Relaxed point defects in Y6MgSi2S14 (P3)

Each is one defect in a periodic cell, named by the atoms that it adds and removes. Nearby atoms may have rearranged, and its site needn't be the most stable one. Unless it was free, the lattice is the bulk crystal's, which may come from another functional.

S in place of one Mg atom (Mg2S43Si6Y18, charge -4), loosely relaxed in r2SCAN:
69
Lattice="9.8813 0 -5.6635 -4.9407 8.5575 -5.6635 4.9407 8.5575 5.6635" pbc="T T T"
Y 5.297 5.912 -8.486
Y 2.501 9.546 -8.473
Y 7.028 10.148 -8.467
S 4.942 8.531 -8.274
S 6.713 3.649 -7.07
S -0.202 9.477 -7.077
S 8.304 12.545 -7.084
Y 2.464 6.524 -5.755
Y 7.934 7.424 -5.756
Y 4.417 11.719 -5.766
Y 9.415 2.989 -5.667
Y -2.123 7.473 -5.686
Y 7.531 15.219 -5.68
S 5.228 6.432 -5.472
S 2.963 9.365 -5.48
S 6.63 9.859 -5.477
S 8.039 5.088 -4.3
S 0.385 7.625 -4.316
S 6.405 12.965 -4.324
S 1.502 4.471 -4.203
S 10.202 7.663 -4.212
S 3.116 13.575 -4.206
S 4.928 2.887 -4.104
Mg 4.941 8.555 -4.143
S 0.042 11.406 -4.107
S 9.852 11.391 -4.107
Si -0.077 5.747 -3.388
Si 9.894 5.679 -3.4
Si 5.009 14.303 -3.394
Y 5.427 5.463 -2.901
Y 2.014 9.69 -2.909
Y 7.379 10.527 -2.903
Y 2.452 1.965 -2.78
Y 11.908 9.713 -2.775
Y 0.471 14.015 -2.778
S 9.525 2.819 -2.723
S 3.271 7.217 -2.707
S -2.294 7.425 -2.728
S 6.94 7.786 -2.704
S 4.613 10.673 -2.704
S 7.593 15.37 -2.734
S 6.79 3.59 -1.385
S 3.479 4.105 -1.353
S -0.283 9.438 -1.383
S 9.532 9.519 -1.359
S 1.813 12.051 -1.358
S 8.312 12.637 -1.376
S 0.13 5.619 -1.292
S 9.893 5.86 -1.302
S 4.801 14.195 -1.298
Si 4.997 2.832 -0.527
Si -0.047 11.374 -0.53
Si 9.868 11.466 -0.523
Y 2.538 6.658 -0.051
Y 4.493 11.598 -0.053
Y 7.795 7.431 -0.044
S 1.762 1.396 0.128
S 12.739 9.384 0.123
S 0.329 14.895 0.111
S 5.238 6.432 0.256
S 2.953 9.372 0.258
S 6.633 9.88 0.254
S 1.589 4.56 1.394
S 10.092 7.669 1.387
S 3.132 13.458 1.388
Mg 4.942 8.562 1.63
S 3.251 7.211 2.964
S 6.961 7.774 2.958
S 4.621 10.698 2.979

S in place of one Mg atom (Mg2S43Si6Y18, charge +3, atomic moments summing to 0.7 μB), loosely relaxed in r2SCAN:
69
Lattice="9.8813 0 -5.6635 -4.9407 8.5575 -5.6635 4.9407 8.5575 5.6635" pbc="T T T"
S 4.961 8.552 -9.731
S 3.238 7.148 -8.369
S 7.013 7.792 -8.398
S 4.577 10.743 -8.368
Y 5.479 5.449 -8.333
Y 1.983 9.642 -8.336
Y 7.363 10.586 -8.331
S 6.832 3.422 -6.972
S -0.449 9.483 -6.971
S 8.44 12.77 -6.967
Y 9.422 3.163 -5.758
Y 7.363 15.148 -5.758
Y -1.968 7.368 -5.748
Y 2.547 6.57 -5.632
Y 7.854 7.491 -5.635
Y 4.41 11.624 -5.637
S 5.304 6.409 -5.522
S 2.902 9.323 -5.508
S 6.621 9.945 -5.513
S 8.102 0.738 -5.242
S -3.418 9.73 -5.236
S 10.13 15.213 -5.236
S 1.49 4.452 -4.22
S 8.058 4.97 -4.18
S 0.288 7.64 -4.183
S 10.218 7.62 -4.223
S 6.484 13.06 -4.189
S 3.118 13.596 -4.217
Mg 4.942 8.563 -4.142
S 4.998 2.816 -4.049
S -0.065 11.376 -4.05
S 9.88 11.481 -4.048
Si -0.022 5.694 -3.373
Si 9.896 5.692 -3.374
Si 4.949 14.289 -3.372
Y 2.448 1.96 -3.018
Y 11.897 9.694 -3.013
Y 0.478 14.015 -3.024
Y 5.428 5.474 -2.831
S 3.266 7.178 -2.796
S 6.986 7.786 -2.805
Y 2.029 9.677 -2.827
Y 7.363 10.522 -2.83
S 4.59 10.709 -2.789
S 6.705 3.539 -1.292
S 3.307 4.035 -1.341
S -0.024 5.74 -1.277
S 9.859 5.676 -1.277
S 9.669 9.401 -1.339
S -0.288 9.539 -1.294
S 1.84 12.229 -1.343
S 8.403 12.592 -1.292
S 4.98 14.266 -1.276
Si 4.854 2.856 -0.475
Si 9.918 11.331 -0.474
Si 0.046 11.482 -0.474
Y 2.519 6.59 -0.088
Y 7.855 7.447 -0.083
Y 4.448 11.634 -0.095
S 5.257 6.418 0.087
S 2.933 9.354 0.095
S 6.629 9.89 0.093
S 1.544 4.451 1.466
S 10.198 7.678 1.472
Mg 4.941 8.555 1.494
S 3.081 13.542 1.47
S 3.276 7.227 2.923
S 6.93 7.778 2.928
S 4.626 10.662 2.938

S in place of one Mg atom (Mg2S43Si6Y18, charge +1, atomic moments summing to 0.7 μB), loosely relaxed in r2SCAN:
69
Lattice="9.8813 0 -5.6635 -4.9407 8.5575 -5.6635 4.9407 8.5575 5.6635" pbc="T T T"
S 4.865 8.428 -9.918
Y 7.336 10.558 -8.513
S 6.997 7.813 -8.441
S 4.614 10.761 -8.399
Y 5.418 5.519 -8.3
Y 2.116 9.595 -8.348
S 3.079 7.025 -8.25
S 6.805 3.441 -6.966
S -0.29 9.462 -6.992
S 8.39 12.718 -7.006
Y 7.311 15.099 -5.75
Y 9.453 3.102 -5.694
Y -2.002 7.509 -5.678
Y 7.849 7.492 -5.69
Y 4.443 11.616 -5.699
Y 2.518 6.565 -5.619
S 5.295 6.407 -5.498
S 2.932 9.341 -5.469
S 6.637 9.925 -5.466
S 10.074 15.129 -5.277
S 1.482 4.444 -4.183
S 8.069 5.02 -4.228
S 0.311 7.645 -4.179
S 10.204 7.658 -4.237
S 6.433 13.016 -4.196
S 3.102 13.566 -4.225
Mg 4.952 8.563 -4.119
S -0.001 11.4 -4.073
S 9.861 11.485 -4.054
S 5.01 2.772 -4.033
Si -0.035 5.702 -3.37
Si 9.892 5.726 -3.395
Si 4.919 14.267 -3.353
Y 11.883 9.697 -2.986
Y 0.479 14.019 -2.985
Y 5.469 5.467 -2.858
Y 2.423 1.947 -2.826
S 3.279 7.183 -2.764
S 6.98 7.786 -2.755
Y 2.045 9.685 -2.824
Y 7.359 10.512 -2.821
S 4.599 10.701 -2.725
S 3.45 4.1 -1.375
S 6.782 3.55 -1.327
S -0.015 5.715 -1.275
S 9.838 5.701 -1.297
S 9.647 9.401 -1.334
S -0.314 9.529 -1.338
S 1.811 12.202 -1.324
S 8.383 12.572 -1.264
S 4.902 14.257 -1.256
Si 4.944 2.853 -0.503
Si 9.908 11.324 -0.452
Si 0.001 11.456 -0.485
Y 2.533 6.61 -0.087
Y 7.833 7.461 -0.048
Y 4.446 11.636 -0.048
S 1.825 1.484 0.084
S 5.256 6.444 0.142
S 2.927 9.357 0.124
S 6.634 9.895 0.196
S 12.99 9.23 0.339
S 1.555 4.506 1.451
S 10.164 7.65 1.473
S 3.065 13.576 1.465
Mg 4.943 8.569 1.555
S 3.254 7.22 2.942
S 4.572 10.678 2.943
S 6.926 7.752 2.981

S in place of one Mg atom (Mg2S43Si6Y18, charge -1, atomic moments summing to 0.7 μB), loosely relaxed in r2SCAN:
69
Lattice="9.8813 0 -5.6635 -4.9407 8.5575 -5.6635 4.9407 8.5575 5.6635" pbc="T T T"
Y 2.137 9.656 -8.537
Y 7.252 10.494 -8.484
S 7.094 7.805 -8.277
S 4.591 10.777 -8.344
Y 5.396 5.707 -8.208
S 3.11 7.201 -8.199
S 6.743 3.594 -6.962
S -0.251 9.467 -7.025
S 8.379 12.685 -7.003
Y 7.229 15.249 -5.755
Y 7.876 7.518 -5.668
Y 4.439 11.64 -5.716
Y 9.386 2.954 -5.596
Y 2.514 6.634 -5.636
Y -1.901 7.664 -5.546
S 5.271 6.464 -5.427
S 2.945 9.387 -5.385
S 6.631 9.961 -5.427
S 9.756 15.495 -4.925
S 1.512 4.48 -4.167
S 8.048 5.034 -4.216
S 10.207 7.674 -4.166
S 6.426 13.088 -4.191
S 3.089 13.577 -4.219
S 0.384 7.656 -4.101
Mg 4.957 8.605 -4.069
S -0.028 11.333 -4.074
S 4.93 2.865 -4.03
S 9.899 11.535 -4.045
Si 9.868 5.725 -3.371
Si 0.008 5.706 -3.296
Si 4.894 14.294 -3.329
Y 0.447 13.93 -3.088
Y 2.389 1.992 -2.78
Y 5.468 5.5 -2.802
Y 2.057 9.633 -2.786
Y 11.901 9.717 -2.788
Y 7.344 10.591 -2.813
S 3.293 7.191 -2.693
S 6.973 7.833 -2.719
S 4.606 10.736 -2.668
S 1.843 12.032 -1.384
S 6.777 3.55 -1.323
S 3.453 4.11 -1.325
S 9.783 5.742 -1.275
S -0.315 9.505 -1.302
S 9.528 9.519 -1.337
S 8.336 12.674 -1.271
S 0.041 5.688 -1.208
S 4.875 14.291 -1.231
S 1.058 14.598 -0.582
Si 4.949 2.838 -0.502
Si -0.01 11.432 -0.47
Si 9.867 11.436 -0.452
Y 2.514 6.627 -0.014
Y 7.801 7.542 -0.007
Y 4.419 11.658 0.007
S 1.742 1.43 0.135
S 5.248 6.476 0.097
S 12.668 9.369 0.132
S 2.915 9.364 0.229
S 6.596 9.971 0.201
S 1.529 4.5 1.494
S 10.122 7.676 1.494
S 3.111 13.614 1.549
Mg 4.929 8.599 1.577
S 6.966 7.844 2.826
S 3.285 7.198 2.947
S 4.571 10.72 2.974

S in place of one Mg atom (Mg2S43Si6Y18, charge -3, atomic moments summing to 0.7 μB), relaxed in r2SCAN:
69
Lattice="9.8813 0 -5.6635 -4.9407 8.5575 -5.6635 4.9407 8.5575 5.6635" pbc="T T T"
Y 5.388 5.793 -8.545
Y 2.37 9.598 -8.503
Y 7.134 10.291 -8.507
S 2.795 6.868 -8.417
S 7.483 7.575 -8.4
S 4.595 11.253 -8.384
S 4.718 8.357 -8.295
S 6.739 3.638 -7.053
S -0.221 9.466 -7.06
S 8.308 12.561 -7.066
Y 7.92 7.432 -5.765
Y 4.43 11.694 -5.766
Y 9.408 2.986 -5.665
Y 2.508 6.542 -5.733
Y -2.112 7.487 -5.671
Y 7.527 15.216 -5.695
S 5.253 6.423 -5.46
S 2.949 9.362 -5.471
S 6.613 9.866 -5.503
S 8.058 5.077 -4.278
S 0.387 7.609 -4.289
S 6.403 12.999 -4.283
S 1.537 4.45 -4.224
S 10.204 7.679 -4.223
S 3.068 13.55 -4.227
S 4.957 2.867 -4.09
Mg 4.944 8.554 -4.138
S -0.012 11.387 -4.09
S 9.863 11.431 -4.091
Si 0 5.704 -3.398
Si 9.902 5.718 -3.402
Si 4.911 14.265 -3.409
Y 5.444 5.472 -2.878
Y 2.02 9.68 -2.89
Y 7.371 10.536 -2.893
Y 2.448 1.954 -2.781
Y 11.917 9.708 -2.772
Y 0.468 14.031 -2.774
S 3.277 7.207 -2.711
S 6.953 7.796 -2.71
S 4.611 10.68 -2.71
S 6.781 3.573 -1.363
S 3.47 4.1 -1.356
S -0.285 9.461 -1.362
S 9.536 9.52 -1.361
S 1.822 12.063 -1.362
S 8.338 12.642 -1.365
S 0.102 5.641 -1.299
S 9.894 5.833 -1.301
S 4.848 14.218 -1.308
Si 4.974 2.827 -0.516
Si -0.03 11.395 -0.515
Si 9.885 11.458 -0.513
Y 4.475 11.599 -0.055
Y 2.546 6.647 -0.049
Y 7.799 7.453 -0.049
S 1.741 1.389 0.145
S 12.732 9.373 0.117
S 0.341 14.897 0.088
S 5.244 6.431 0.238
S 2.946 9.371 0.244
S 6.633 9.893 0.24
S 1.575 4.549 1.408
S 10.106 7.639 1.411
S 3.145 13.504 1.416
Mg 4.944 8.564 1.609
S 3.251 7.21 2.948
S 6.964 7.776 2.949
S 4.622 10.702 2.966

S in place of one Mg atom (Mg2S43Si6Y18, charge -5, atomic moments summing to 0.6 μB), loosely relaxed in r2SCAN:
69
Lattice="9.8813 0 -5.6635 -4.9407 8.5575 -5.6635 4.9407 8.5575 5.6635" pbc="T T T"
Y 5.318 5.918 -8.49
Y 2.497 9.533 -8.48
Y 7.019 10.168 -8.475
S 4.945 8.534 -8.284
S 6.708 3.644 -7.063
S -0.205 9.484 -7.077
S 8.315 12.551 -7.075
Y 2.477 6.518 -5.783
Y 7.939 7.44 -5.774
Y 4.403 11.708 -5.795
Y -2.12 7.495 -5.667
Y 7.555 15.207 -5.656
Y 9.389 2.969 -5.641
S 5.231 6.436 -5.477
S 2.96 9.359 -5.493
S 6.622 9.861 -5.483
S 8.037 5.111 -4.309
S 0.406 7.615 -4.326
S 6.386 12.949 -4.331
S 1.512 4.467 -4.206
S 10.204 7.668 -4.206
S 3.105 13.566 -4.207
S 4.908 2.897 -4.099
Mg 4.938 8.556 -4.148
S 0.04 11.412 -4.106
S 9.854 11.374 -4.103
Si -0.054 5.742 -3.392
Si 9.89 5.688 -3.399
Si 4.996 14.288 -3.4
Y 5.436 5.473 -2.9
Y 2.016 9.689 -2.923
Y 7.367 10.527 -2.904
S 9.502 2.813 -2.754
Y 0.501 14.036 -2.751
S 7.62 15.355 -2.762
Y 2.413 1.98 -2.736
S 3.278 7.218 -2.704
S -2.289 7.453 -2.747
S 6.94 7.795 -2.701
Y 11.912 9.665 -2.726
S 4.609 10.662 -2.698
S 6.789 3.591 -1.389
S -0.281 9.441 -1.39
S 8.314 12.64 -1.386
S 3.489 4.119 -1.344
S 0.138 5.628 -1.295
S 9.884 5.862 -1.302
S 9.51 9.523 -1.342
S 1.819 12.037 -1.349
S 4.813 14.185 -1.303
Si 4.998 2.836 -0.525
Si -0.046 11.368 -0.524
Si 9.861 11.469 -0.517
Y 2.553 6.652 -0.036
Y 7.794 7.449 -0.024
Y 4.475 11.583 -0.037
S 1.756 1.417 0.115
S 12.716 9.365 0.103
S 0.357 14.887 0.1
S 5.249 6.435 0.254
S 2.944 9.358 0.262
S 6.62 9.895 0.257
S 1.581 4.563 1.401
S 10.097 7.655 1.395
S 3.143 13.467 1.396
Mg 4.941 8.563 1.629
S 3.268 7.191 2.957
S 6.976 7.792 2.951
S 4.594 10.697 2.967

S in place of one Si atom (Mg3S43Si5Y18, charge +2), relaxed in r2SCAN:
69
Lattice="9.8813 0 -5.6635 -4.9407 8.5575 -5.6635 4.9407 8.5575 5.6635" pbc="T T T"
Mg 4.956 8.569 -9.755
Y 5.439 5.468 -8.525
Y 2.024 9.65 -8.497
S 3.276 7.186 -8.408
S 6.975 7.759 -8.387
Y 7.369 10.447 -8.406
S 4.599 10.725 -8.378
S -0.323 9.465 -7.013
S 8.386 12.627 -6.99
S 6.782 3.606 -6.927
Y 9.408 3.002 -5.771
Y 7.775 7.468 -5.769
Y 2.526 6.572 -5.719
Y -2.015 7.46 -5.719
Y 4.401 11.528 -5.679
Y 7.577 15.161 -5.676
S 2.92 9.298 -5.48
S 6.632 9.892 -5.471
S 5.289 6.383 -5.407
S 6.447 13.026 -4.29
S 3.12 13.58 -4.293
S 1.521 4.468 -4.218
S 8.115 5.026 -4.212
S 0.315 7.638 -4.217
S 10.177 7.574 -4.208
Mg 4.946 8.538 -4.089
S 4.937 2.878 -4.037
S -0.024 11.394 -4.038
S 9.903 11.392 -4.038
Si 0.003 5.705 -3.379
S 9.883 5.704 -3.385
Si 4.943 14.264 -3.424
Y 2.425 1.976 -2.854
Y 2.017 9.669 -2.858
Y 7.345 10.536 -2.828
Y 0.51 14.042 -2.832
Y 5.361 5.51 -2.738
S 3.238 7.197 -2.72
S 6.994 7.768 -2.715
Y 11.971 9.717 -2.739
S 4.588 10.689 -2.743
S 9.881 5.703 -1.372
S 6.742 3.534 -1.328
S 3.365 4.068 -1.26
S 0.002 5.706 -1.28
S -0.27 9.436 -1.265
S 9.572 9.506 -1.325
S 1.841 12.1 -1.348
S 8.361 12.661 -1.348
S 4.94 14.263 -1.325
Si 4.92 2.825 -0.467
Si 0.03 11.403 -0.467
Si 9.868 11.439 -0.466
Y 2.579 6.647 -0.103
Y 4.427 11.638 -0.059
Y 7.786 7.54 -0.011
S 1.705 1.384 0.25
S 5.252 6.418 0.192
S 12.817 9.357 0.191
S 6.59 9.934 0.185
S 0.369 14.991 0.183
S 2.884 9.342 0.255
S 1.479 4.509 1.448
S 10.203 7.628 1.374
S 3.113 13.566 1.446
Mg 4.923 8.563 1.572
S 3.236 7.175 2.946
S 6.965 7.796 2.919
S 4.614 10.714 2.944

Y in place of one S atom (Mg3S41Si6Y19, charge +1, atomic moments summing to 1.4 μB), loosely relaxed in r2SCAN:
69
Lattice="9.8813 0 -5.6635 -4.9407 8.5575 -5.6635 4.9407 8.5575 5.6635" pbc="T T T"
Mg 4.955 8.579 -9.759
Y 5.465 5.488 -8.54
Y 7.362 10.566 -8.486
S 4.506 10.888 -8.477
Y 2.045 9.556 -8.418
S 3.33 7.182 -8.333
S 6.944 7.797 -8.331
S -0.314 9.472 -7.009
S 8.376 12.667 -6.99
S 6.78 3.589 -6.936
Y 2.567 6.601 -5.689
Y -2.024 7.365 -5.726
Y 7.897 7.507 -5.694
Y 4.505 11.695 -5.746
Y 7.471 15.215 -5.736
S 2.968 9.364 -5.504
S 6.633 9.908 -5.464
S 7.937 0.903 -5.433
S -3.117 9.792 -5.39
S 5.371 6.272 -5.236
Y 7.349 4.154 -4.213
S 1.562 4.499 -4.204
S 0.298 7.651 -4.231
S 10.174 7.675 -4.175
S 6.51 13.044 -4.225
S 3.133 13.55 -4.208
S 4.912 2.791 -4.094
Mg 4.964 8.569 -4.1
S 9.914 11.421 -4.059
S 0.018 11.459 -4.111
Si 9.721 5.64 -3.454
Si 0.021 5.726 -3.37
Si 4.977 14.257 -3.388
Y 2.465 1.898 -2.941
Y 2.017 9.801 -2.888
Y 11.954 9.682 -2.836
Y 7.376 10.507 -2.841
Y 0.47 14.056 -2.839
S 3.102 7.339 -2.67
S 6.996 7.655 -2.725
S 4.635 10.697 -2.729
Y 5.065 5.697 -2.485
S 6.709 3.643 -1.4
S -0.285 9.524 -1.365
S 9.601 9.457 -1.375
S 8.363 12.652 -1.362
S 3.251 4.013 -1.298
S -0.022 5.719 -1.257
S 9.937 5.754 -1.292
S 1.849 12.17 -1.342
S 4.99 14.259 -1.289
Si 4.877 2.857 -0.538
Si 0.029 11.445 -0.491
Si 9.843 11.383 -0.534
Y -0.03 3.023 -0.248
Y 7.889 7.4 -0.065
Y 4.497 11.628 -0.062
Y 2.428 6.694 0.065
S 6.673 9.878 0.13
S 5.212 6.43 0.203
S 2.937 9.416 0.221
S 0.321 14.99 0.2
S 1.605 4.521 1.497
S 10.224 7.652 1.466
Mg 4.955 8.568 1.514
S 3.139 13.538 1.472
S 3.275 7.237 2.937
S 6.981 7.763 2.902
S 4.674 10.697 2.863

Y in place of one S atom (Mg3S41Si6Y19, charge +3), relaxed in r2SCAN:
69
Lattice="9.8813 0 -5.6635 -4.9407 8.5575 -5.6635 4.9407 8.5575 5.6635" pbc="T T T"
Mg 4.595 8.669 -10.423
S 3.244 7.213 -8.516
S 4.561 10.672 -8.537
S 6.979 7.757 -8.435
S 6.796 3.528 -7.062
S -0.325 9.462 -7.069
S 8.274 12.619 -7.098
Y 4.927 8.556 -7.025
Y 7.39 15.073 -5.87
Y 9.386 3.158 -5.837
Y -2.072 7.456 -5.844
Y 2.411 6.509 -5.618
Y 7.929 7.411 -5.633
Y 4.4 11.755 -5.609
S 2.921 9.334 -5.469
S 5.238 6.451 -5.42
S 6.567 9.897 -5.418
S 1.428 4.448 -4.206
S 8.033 4.979 -4.224
S 10.207 7.619 -4.213
S 0.238 7.666 -4.239
S 6.477 13.052 -4.213
S 3.112 13.65 -4.199
S 4.93 2.908 -4.119
S 0.034 11.405 -4.126
S 9.788 11.374 -4.135
Mg 4.922 8.559 -3.807
Si -0.078 5.732 -3.405
Si 9.869 5.677 -3.402
Si 4.973 14.329 -3.405
Y -2.464 10.572 -3.091
Y 10.383 13.932 -3.068
Y 6.841 1.153 -3.007
Y 11.869 9.694 -2.984
Y 2.38 1.98 -2.881
Y 0.453 14.066 -2.881
Y 5.453 5.487 -2.759
S 3.192 7.141 -2.765
Y 1.966 9.642 -2.779
S 4.536 10.764 -2.764
S 7.016 7.788 -2.738
Y 7.327 10.551 -2.744
S 6.79 3.51 -1.373
S 3.419 4.075 -1.37
S -0.411 9.471 -1.391
S 1.755 12.113 -1.378
S 8.401 12.704 -1.383
S -0.031 5.737 -1.313
S 9.832 5.684 -1.31
S 9.62 9.486 -1.35
S 4.935 14.303 -1.313
Si 4.94 2.831 -0.553
Si -0.083 11.408 -0.568
Si 9.903 11.435 -0.543
Y 2.541 6.588 -0.068
Y 4.382 11.627 -0.086
S 1.621 1.352 0.031
Y 7.83 7.508 -0.046
S 0.269 14.972 0.039
S 5.264 6.419 0.128
S 2.879 9.341 0.084
S 6.608 9.962 0.114
S 10.249 7.686 1.349
S 1.504 4.46 1.389
S 3.056 13.585 1.371
Mg 4.92 8.575 1.462
S 6.961 7.815 2.825
S 3.237 7.232 2.872
S 4.536 10.679 2.877

Y in place of one S atom (Mg3S41Si6Y19, charge +5), loosely relaxed in r2SCAN:
69
Lattice="9.8813 0 -5.6635 -4.9407 8.5575 -5.6635 4.9407 8.5575 5.6635" pbc="T T T"
Mg 4.948 8.593 -9.78
Y 5.472 5.507 -8.483
S 3.292 7.209 -8.37
S 6.948 7.864 -8.422
Y 1.993 9.603 -8.438
S 4.55 10.869 -8.311
S -0.361 9.481 -7.015
S 8.348 12.684 -6.995
S 6.814 3.59 -6.906
Y 7.787 7.59 -5.882
Y 2.468 6.583 -5.729
Y -2.066 7.429 -5.717
S 5.318 6.357 -5.476
S 2.897 9.337 -5.527
Y 4.499 11.514 -5.497
S 6.671 9.888 -5.359
Y 7.547 15.18 -5.4
S 10.2 7.686 -4.257
S 3.109 13.547 -4.265
S 1.485 4.454 -4.204
S 0.252 7.617 -4.184
Mg 4.939 8.481 -4.176
S 4.937 2.79 -4.08
S 0.004 11.452 -4.119
S 9.842 11.499 -4.079
S 6.457 13.02 -4.106
Si -0.073 5.673 -3.375
Si 4.902 14.273 -3.345
Y 2.449 1.897 -3.007
Y 8.602 4.82 -3.029
Si 11.177 6.339 -3
Y 11.807 9.849 -2.992
Y 4.986 5.378 -2.879
Y 1.968 9.721 -2.911
Y -2.469 10.584 -2.87
Y 0.511 14.004 -2.867
S 7.123 7.094 -2.815
S 3.161 7.235 -2.842
S 4.607 10.588 -2.766
Y 7.368 10.616 -2.772
S 6.696 3.621 -1.426
S -0.318 9.519 -1.356
S 9.581 9.459 -1.391
S 1.833 12.124 -1.379
S 3.206 3.999 -1.327
S 8.397 12.665 -1.319
S 4.879 14.261 -1.26
S -0.126 5.624 -1.233
S 10.098 5.847 -1.2
Y -0.402 2.805 -0.475
Si 4.815 2.857 -0.533
Si 9.886 11.383 -0.508
Si 0.001 11.458 -0.511
Y 2.45 6.643 -0.317
Y 4.412 11.64 -0.114
Y 7.81 7.43 -0.021
S 6.625 9.873 0.007
S 2.874 9.333 0.111
S 1.688 1.36 0.218
S 5.115 6.356 0.177
S 0.335 15.001 0.197
S 12.81 9.393 0.276
Mg 4.92 8.539 1.289
S 1.426 4.575 1.507
S 10.141 7.666 1.519
S 3.054 13.528 1.451
S 4.577 10.587 2.725
S 6.851 7.785 2.844
S 3.112 7.257 3.153

Y in place of one S atom (Mg3S41Si6Y19, charge -1), loosely relaxed in r2SCAN:
69
Lattice="9.8813 0 -5.6635 -4.9407 8.5575 -5.6635 4.9407 8.5575 5.6635" pbc="T T T"
Mg 4.936 8.561 -9.772
Y 5.484 5.482 -8.501
Y 7.309 10.582 -8.497
S 4.471 10.909 -8.504
S 3.349 7.163 -8.359
Y 2.024 9.589 -8.427
S 6.941 7.804 -8.341
S -0.324 9.469 -6.974
S 8.387 12.644 -6.972
S 6.782 3.572 -6.897
Y 4.493 11.688 -5.797
Y 2.577 6.603 -5.711
Y -2.026 7.39 -5.689
Y 7.906 7.493 -5.658
Y 7.482 15.177 -5.695
S 2.974 9.361 -5.502
S 6.621 9.899 -5.453
S -3.161 9.799 -5.422
S 5.363 6.299 -5.277
Y 7.327 4.237 -4.154
S 1.571 4.485 -4.187
S 0.314 7.634 -4.236
S 10.205 7.67 -4.156
S 6.497 13.002 -4.201
S 3.132 13.519 -4.195
Mg 4.963 8.541 -4.087
S 0.017 11.446 -4.083
S 4.891 2.78 -4.049
S 9.917 11.397 -4.042
Si 9.7 5.628 -3.448
Si 0.034 5.718 -3.358
Si 4.971 14.225 -3.367
Y 2.433 1.898 -2.852
Y 2.028 9.771 -2.892
Y 11.962 9.635 -2.787
Y 7.366 10.482 -2.82
Y 0.485 14.036 -2.816
S 3.111 7.324 -2.658
S 7.005 7.635 -2.704
S 4.641 10.658 -2.675
Y 5.08 5.62 -2.498
S 6.716 3.623 -1.374
S -0.292 9.506 -1.368
S 9.975 5.773 -1.263
S 9.596 9.456 -1.339
S 1.859 12.134 -1.319
S 8.371 12.638 -1.347
S 4.983 14.23 -1.27
S 3.25 4.012 -1.243
S -0.039 5.704 -1.243
Si 4.89 2.852 -0.512
Si 0.032 11.412 -0.477
Si 9.847 11.383 -0.485
Y -0.159 3.038 -0.182
Y 7.9 7.384 -0.047
Y 4.494 11.592 -0.014
Y 2.452 6.66 0.079
S 5.229 6.418 0.219
S 2.947 9.383 0.249
S 12.861 9.359 0.174
S 6.677 9.861 0.17
S 0.349 14.955 0.203
S 1.596 4.512 1.515
S 10.221 7.62 1.5
Mg 4.962 8.547 1.54
S 3.145 13.534 1.489
S 6.989 7.742 2.924
S 4.647 10.682 2.874
S 3.296 7.199 2.955

Y in place of one S atom (Mg3S41Si6Y19, charge -3, atomic moments summing to 1.3 μB), relaxed in r2SCAN:
69
Lattice="9.8813 0 -5.6635 -4.9407 8.5575 -5.6635 4.9407 8.5575 5.6635" pbc="T T T"
Mg 4.867 8.53 -9.75
Y 5.442 5.461 -8.463
S 3.234 7.102 -8.435
S 6.943 7.735 -8.398
Y 7.18 10.43 -8.404
S 4.475 10.651 -8.422
Y 1.935 9.636 -8.313
S 8.458 12.606 -7.173
S 6.745 3.473 -7.015
S -0.298 9.588 -6.73
Y 9.274 2.989 -5.682
Y 2.582 6.512 -5.725
Y 7.806 7.447 -5.716
Y -1.99 7.574 -5.739
S 3.078 9.132 -5.678
Y 4.253 11.589 -5.692
Y 7.512 15.13 -5.698
S 5.326 6.301 -5.517
S 6.631 9.917 -5.538
Si 0.523 11.035 -5.159
S 6.434 12.982 -4.291
S 1.464 4.42 -4.234
S 7.972 5.012 -4.164
S 0.314 7.56 -4.234
S 10.182 7.655 -4.214
Mg 4.993 8.488 -4.226
S 9.852 11.366 -4.162
S 3.099 13.654 -4.167
S 4.935 2.829 -4.017
Si -0.071 5.646 -3.425
Si 9.779 5.753 -3.351
Si 4.981 14.264 -3.397
Y 1.982 9.586 -3.098
S 3.31 7.187 -2.962
Y 7.316 10.517 -2.875
S 4.56 10.656 -2.855
S 6.983 7.816 -2.804
Y 11.984 9.558 -2.775
Y 2.466 2.192 -2.651
Y 5.41 5.436 -2.632
Y 1.041 14.375 -2.239
S -0.307 9.393 -1.457
S 9.555 9.465 -1.359
S 1.871 11.925 -1.437
S 8.368 12.601 -1.355
S 3.24 4.345 -1.311
S -0.192 5.654 -1.324
S 9.849 5.751 -1.267
S 5.009 14.22 -1.309
S 6.752 3.462 -1.176
Si 0.021 11.306 -0.601
Si 9.863 11.37 -0.461
Y 2.294 6.775 -0.449
Y 4.421 11.586 -0.108
S 5.324 6.567 0.034
Y 7.851 7.558 -0.018
S 6.626 9.998 0.129
S 1.572 1.36 0.234
S 12.732 9.293 0.194
S 2.961 9.348 0.282
S 0.3 14.941 0.299
Y 3.896 4.651 1.32
S 3.063 13.534 1.36
S 1.288 4.417 1.45
S 10.237 7.646 1.467
Mg 4.998 8.581 1.534
S 7.156 8.087 2.834
S 3.428 7.101 2.983
S 4.591 10.701 2.957
